Relaxed structures from a DFT study of AlCl adsorbed on hydroxylated α-Al2O3(0001), with 15.3 bridging OH per nm²

They can include metastable forms and reference structures, such as a clean host or a free molecule. Learned potentials proposed many of the starting structures, and made any amorphous part.

A slab (Al50ClH21O84), relaxed in r2SCAN+rVV10 with the first 35 atoms held:
156
Lattice="12.5758 0 0 -6.2879 10.891 0 0 0 24" pbc="T T F"
Al 0.001 0 5
Al 8.085 1.556 5
Al 3.594 3.112 5
Al -0.897 4.668 5
Al 7.187 6.224 5
Al 2.696 7.78 5
Al -1.796 9.335 5
O 11.002 0.59 5.137
O 1.299 1.069 5.137
O 3.871 1.453 5.137
O 6.511 2.146 5.137
O 9.383 2.625 5.137
O -0.621 3.009 5.137
O 2.019 3.702 5.137
O 4.892 4.181 5.137
O 7.464 4.565 5.137
O -2.472 5.258 5.137
O 0.401 5.737 5.137
O 2.972 6.121 5.137
O 5.612 6.814 5.137
O -4.091 7.293 5.137
O -1.519 7.677 5.137
O 1.121 8.369 5.137
O 3.994 8.848 5.137
O 6.565 9.233 5.137
O -3.37 9.925 5.137
O -0.498 10.404 5.137
O 2.074 10.789 5.137
Al 5.391 1.038 6.002
Al 0.899 2.594 6.002
Al 8.984 4.149 6.002
Al 4.492 5.705 6.002
Al 0.001 7.261 6.002
Al -4.49 8.817 6.002
Al 3.594 10.373 6.002
Al 2.694 0.521 6.278
Al 10.78 2.076 6.281
Al 6.29 3.631 6.28
Al 1.796 5.189 6.282
Al -2.694 6.74 6.281
Al 5.389 8.298 6.282
Al 0.901 9.853 6.281
O 4.272 0.067 7.282
O 6.79 0.558 7.276
O 9.602 0.93 7.279
O -0.216 1.623 7.277
O 2.297 2.118 7.275
O 5.106 2.489 7.275
O 7.87 3.174 7.28
O 10.38 3.672 7.274
O 0.613 4.048 7.278
O 3.377 4.736 7.279
O 5.891 5.226 7.276
O 8.698 5.601 7.279
O -1.116 6.293 7.284
O 1.398 6.784 7.279
O 4.209 7.157 7.28
O 6.971 7.844 7.285
O -3.093 8.338 7.28
O -0.285 8.712 7.279
O 2.482 9.399 7.282
O 4.998 9.89 7.281
O -4.777 10.265 7.28
Al -0.001 0.004 8.149
Al 3.592 3.117 8.143
Al -1.793 9.334 8.142
Al 8.092 1.551 8.152
Al -0.901 4.668 8.157
Al 7.187 6.216 8.151
Al 2.696 7.778 8.159
Al 5.397 1.043 8.602
Al 0.886 2.609 8.61
Al 8.986 4.143 8.613
Al 4.487 5.709 8.613
Al -0.003 7.261 8.619
Al -4.496 8.805 8.604
Al 3.597 10.369 8.619
O 3.868 1.696 9.449
O -0.637 3.236 9.448
O 8.363 0.118 9.464
O 11.2 0.467 9.465
O 1.121 0.962 9.45
O 6.699 2.03 9.46
O 9.204 2.514 9.47
O 2.205 3.597 9.467
O 4.715 4.075 9.459
O 7.461 4.777 9.461
O -2.29 5.145 9.465
O 0.21 5.634 9.47
O 2.97 6.351 9.464
O 5.798 6.695 9.47
O 8.296 7.183 9.473
O -1.534 7.91 9.473
O 1.302 8.262 9.471
O 3.817 8.742 9.476
O 6.586 9.443 9.493
O -3.203 9.818 9.467
O -0.686 10.299 9.454
Al 2.705 0.55 10.309
Al 10.789 2.069 10.402
Al 6.297 3.61 10.396
Al 1.797 5.207 10.407
Al -2.698 6.736 10.382
Al 5.398 8.279 10.41
Al 0.901 9.852 10.398
Al 8.069 1.567 10.722
Al 3.6 3.169 10.714
Al -0.914 4.684 10.733
Al 7.154 6.196 10.72
Al 2.678 7.806 10.736
Al -1.811 9.377 10.706
Al 6.287 10.877 10.723
O 4.06 0.051 11.544
O -0.395 1.526 11.514
O 0.641 4.227 11.547
O 6.919 0.449 11.588
H 4.821 0.657 11.605
O 9.596 1.094 11.583
O 2.424 2.05 11.638
H 1.534 2.462 11.565
O 5.105 2.635 11.552
O 7.665 3.085 11.622
O -2.031 3.553 11.626
H 8.422 3.693 11.65
O 3.177 4.67 11.613
O 6.026 5.079 11.598
O 8.712 5.78 11.558
O -1.344 6.23 11.614
O 1.533 6.688 11.597
O 4.218 7.318 11.575
O -3.014 8.307 11.62
O -0.304 8.898 11.579
O 2.265 9.326 11.629
O 5.186 9.75 11.626
H 3.92 5.293 11.664
H -0.581 6.831 11.658
O 6.756 7.697 11.656
H 7.604 8.155 11.699
H 2.999 9.962 11.671
O -4.722 10.615 11.698
H -4.323 9.751 11.873
H 7.234 0.207 12.462
H 9.725 1.363 12.493
H -0.278 1.737 12.46
H 5.235 2.784 12.49
H -1.691 3.365 12.508
H 0.76 4.186 12.503
H 6.35 4.815 12.462
H 8.913 5.911 12.484
H 1.817 6.399 12.467
H 4.377 7.543 12.492
H -2.665 8.046 12.479
H -0.141 9.131 12.493
H 5.533 9.509 12.488
Al 2.534 1.064 13.386
Cl 0.52 2.4 14.157

A slab (Al50ClH21O84), relaxed in r2SCAN+rVV10 with the first 35 atoms held:
156
Lattice="12.5758 0 0 -6.2879 10.891 0 0 0 24" pbc="T T F"
Al 0.001 0 5
Al 8.085 1.556 5
Al 3.594 3.112 5
Al -0.897 4.668 5
Al 7.187 6.224 5
Al 2.696 7.78 5
Al -1.796 9.335 5
O 11.002 0.59 5.137
O 1.299 1.069 5.137
O 3.871 1.453 5.137
O 6.511 2.146 5.137
O 9.383 2.625 5.137
O -0.621 3.009 5.137
O 2.019 3.702 5.137
O 4.892 4.181 5.137
O 7.464 4.565 5.137
O -2.472 5.258 5.137
O 0.401 5.737 5.137
O 2.972 6.121 5.137
O 5.612 6.814 5.137
O -4.091 7.293 5.137
O -1.519 7.677 5.137
O 1.121 8.369 5.137
O 3.994 8.848 5.137
O 6.565 9.233 5.137
O -3.37 9.925 5.137
O -0.498 10.404 5.137
O 2.074 10.789 5.137
Al 5.391 1.038 6.002
Al 0.899 2.594 6.002
Al 8.984 4.149 6.002
Al 4.492 5.705 6.002
Al 0.001 7.261 6.002
Al -4.49 8.817 6.002
Al 3.594 10.373 6.002
Al 2.695 0.519 6.096
Al 10.772 2.08 6.269
Al 6.298 3.635 6.27
Al 1.797 5.202 6.277
Al -2.696 6.733 6.269
Al 5.377 8.291 6.277
Al 0.912 9.847 6.276
O 6.757 0.551 7.295
O 9.599 0.928 7.28
O -0.208 1.63 7.269
O 5.108 2.478 7.271
O 7.87 3.174 7.283
O 10.386 3.674 7.28
O 0.638 4.021 7.298
O 3.366 4.729 7.278
O 5.885 5.228 7.283
O 8.695 5.603 7.281
O -1.109 6.293 7.284
O 1.397 6.782 7.284
O 4.209 7.153 7.286
O 6.979 7.877 7.298
O -3.103 8.339 7.265
O -0.282 8.723 7.274
O 2.481 9.402 7.285
O 5.002 9.886 7.274
O 4.153 0.072 7.373
O 2.358 2.006 7.37
O -4.709 10.372 7.371
Al 12.486 0.018 8.179
Al 8.111 1.565 8.167
Al 3.654 3.18 8.177
Al -0.918 4.682 8.166
Al 7.184 6.2 8.165
Al 2.696 7.778 8.166
Al -1.771 9.247 8.17
Al 5.478 1.061 8.643
Al 0.83 2.657 8.644
Al 8.982 4.15 8.635
Al 4.5 5.732 8.644
Al 0.015 7.24 8.638
Al -4.521 8.733 8.648
Al 3.57 10.368 8.639
Al 2.696 0.518 8.693
O 1.112 0.982 9.415
O 3.883 1.664 9.43
O -3.194 9.802 9.416
O 8.342 0.124 9.466
O 11.191 0.479 9.459
O 6.716 2.055 9.477
O 9.206 2.511 9.47
O -0.65 3.24 9.482
O 2.195 3.544 9.507
O 4.705 4.069 9.463
O 7.454 4.788 9.469
O -2.288 5.16 9.469
O 0.226 5.61 9.473
O 2.967 6.336 9.47
O 5.811 6.726 9.476
O 8.303 7.163 9.484
O -1.523 7.903 9.46
O 1.306 8.259 9.463
O 3.81 8.738 9.466
O 6.596 9.47 9.498
O -0.71 10.319 9.49
Al 10.777 2.05 10.432
Al 6.29 3.64 10.432
Al 1.814 5.178 10.435
Al -2.687 6.756 10.437
Al 5.374 8.316 10.446
Al 0.902 9.847 10.424
Al -0.933 4.691 10.746
Al 7.176 6.235 10.749
Al 2.669 7.795 10.744
Al -1.834 9.431 10.746
Al 0.103 0.017 10.766
Al 8.071 1.583 10.755
Al 3.546 3.028 10.76
O 5.119 2.627 11.549
O -0.287 8.883 11.544
O 6.921 0.453 11.61
O 9.607 1.092 11.581
O -0.377 1.542 11.585
O 7.657 3.102 11.627
O 10.519 3.551 11.599
O 0.61 4.206 11.621
O 3.168 4.594 11.61
O 6.019 5.12 11.603
O 8.717 5.79 11.584
O -1.32 6.226 11.618
O 1.544 6.657 11.606
O 4.203 7.353 11.591
O 6.799 7.79 11.612
O -2.962 8.296 11.585
O 2.262 9.323 11.615
O 5.162 9.825 11.57
H 0.259 2.267 11.67
H 8.4 3.723 11.702
H 3.932 5.187 11.707
H -0.575 6.848 11.675
H 3.006 9.945 11.677
H -4.666 9.431 11.839
H 4.987 0.564 11.858
O -4.794 10.404 11.876
O -2.079 10.857 11.883
O 2.497 2.1 12.014
H 7.224 0.211 12.492
H 9.77 1.261 12.513
H 5.254 2.83 12.48
H -1.847 3.374 12.522
H 0.663 4.571 12.514
H 6.26 4.911 12.515
H 8.869 5.929 12.526
H 1.823 6.473 12.512
H 4.28 7.514 12.543
H 6.55 7.687 12.544
H -2.711 8.05 12.484
H -0.113 9.017 12.48
H 5.281 9.691 12.519
H 2.139 2.782 12.6
Al 2.726 0.474 12.683
Cl 2.739 0.444 14.773

A slab (Al50ClH21O84), relaxed in r2SCAN+rVV10 with the first 35 atoms held:
156
Lattice="12.5758 0 0 -6.2879 10.891 0 0 0 24" pbc="T T F"
Al 0.001 0 5
Al 8.085 1.556 5
Al 3.594 3.112 5
Al -0.897 4.668 5
Al 7.187 6.224 5
Al 2.696 7.78 5
Al -1.796 9.335 5
O 11.002 0.59 5.137
O 1.299 1.069 5.137
O 3.871 1.453 5.137
O 6.511 2.146 5.137
O 9.383 2.625 5.137
O -0.621 3.009 5.137
O 2.019 3.702 5.137
O 4.892 4.181 5.137
O 7.464 4.565 5.137
O -2.472 5.258 5.137
O 0.401 5.737 5.137
O 2.972 6.121 5.137
O 5.612 6.814 5.137
O -4.091 7.293 5.137
O -1.519 7.677 5.137
O 1.121 8.369 5.137
O 3.994 8.848 5.137
O 6.565 9.233 5.137
O -3.37 9.925 5.137
O -0.498 10.404 5.137
O 2.074 10.789 5.137
Al 5.391 1.038 6.002
Al 0.899 2.594 6.002
Al 8.984 4.149 6.002
Al 4.492 5.705 6.002
Al 0.001 7.261 6.002
Al -4.49 8.817 6.002
Al 3.594 10.373 6.002
Al 2.696 0.519 6.086
Al 10.773 2.079 6.262
Al 6.296 3.635 6.263
Al 1.798 5.2 6.27
Al -2.695 6.735 6.262
Al 5.379 8.293 6.27
Al 0.91 9.847 6.269
O 6.757 0.551 7.299
O 9.599 0.928 7.284
O -0.208 1.632 7.274
O 5.11 2.477 7.275
O 7.87 3.175 7.286
O 10.385 3.673 7.284
O 0.637 4.021 7.302
O 3.366 4.73 7.283
O 5.885 5.228 7.287
O 8.696 5.603 7.284
O -1.109 6.293 7.289
O 1.397 6.781 7.287
O 4.209 7.153 7.288
O 6.98 7.877 7.301
O -3.104 8.339 7.27
O -0.281 8.722 7.279
O 2.479 9.403 7.288
O 5 9.886 7.278
O 4.153 0.073 7.382
O 2.356 2.007 7.378
O -4.708 10.372 7.379
Al 12.486 0.018 8.178
Al 8.11 1.565 8.164
Al 3.655 3.179 8.173
Al -0.918 4.681 8.163
Al 7.184 6.201 8.162
Al 2.697 7.778 8.162
Al -1.772 9.247 8.168
Al 5.476 1.061 8.641
Al 0.831 2.655 8.641
Al 8.981 4.151 8.631
Al 4.501 5.732 8.639
Al 0.015 7.241 8.634
Al -4.521 8.734 8.646
Al 3.569 10.368 8.635
Al 2.695 0.518 8.69
O 1.111 0.982 9.421
O 3.883 1.664 9.433
O -3.194 9.803 9.422
O 8.343 0.125 9.47
O 11.191 0.478 9.462
O 6.714 2.055 9.482
O 9.205 2.513 9.474
O -0.647 3.24 9.488
O 2.193 3.547 9.51
O 4.704 4.069 9.467
O 7.455 4.788 9.473
O -2.289 5.159 9.474
O 0.226 5.612 9.48
O 2.968 6.336 9.472
O 5.81 6.725 9.476
O 8.303 7.165 9.487
O -1.523 7.903 9.465
O 1.304 8.257 9.468
O 3.808 8.739 9.468
O 6.595 9.468 9.501
O -0.709 10.32 9.495
Al 10.775 2.05 10.427
Al 6.291 3.64 10.431
Al 1.816 5.18 10.428
Al -2.689 6.755 10.435
Al 5.374 8.315 10.443
Al 0.902 9.847 10.42
Al -0.932 4.691 10.743
Al 7.174 6.237 10.746
Al 2.67 7.796 10.742
Al -1.835 9.431 10.743
Al 0.098 0.015 10.763
Al 8.069 1.583 10.752
Al 3.55 3.032 10.751
O -0.288 8.882 11.548
O 6.923 0.453 11.615
O 9.605 1.093 11.582
O -0.381 1.54 11.591
O 5.117 2.626 11.553
O 7.657 3.101 11.632
O 10.521 3.551 11.603
O 0.609 4.208 11.635
O 3.169 4.595 11.612
O 6.017 5.12 11.601
O 8.714 5.79 11.588
O -1.318 6.225 11.625
O 1.55 6.655 11.615
O 4.203 7.351 11.59
O 6.797 7.79 11.614
O -2.96 8.297 11.591
O 2.261 9.323 11.619
O 5.158 9.823 11.573
H 0.254 2.267 11.655
H 8.399 3.724 11.699
H 3.934 5.189 11.698
H -0.575 6.85 11.669
H 3.009 9.94 11.672
H -4.679 9.427 11.846
H 4.98 0.571 11.854
O -4.802 10.401 11.881
O -2.08 10.857 11.889
O 2.492 2.1 11.995
H 7.245 0.202 12.487
H 9.773 1.265 12.511
H 2.081 2.785 12.538
H 5.245 2.849 12.48
H -1.824 3.361 12.517
H 0.657 4.616 12.507
H 6.257 4.925 12.516
H 8.852 5.952 12.527
H 1.874 6.461 12.503
H 4.298 7.508 12.541
H 6.54 7.679 12.545
H -2.697 8.046 12.483
H -0.112 9.03 12.48
H 5.292 9.67 12.517
Al 2.719 0.48 12.67
Cl 2.732 0.48 14.764
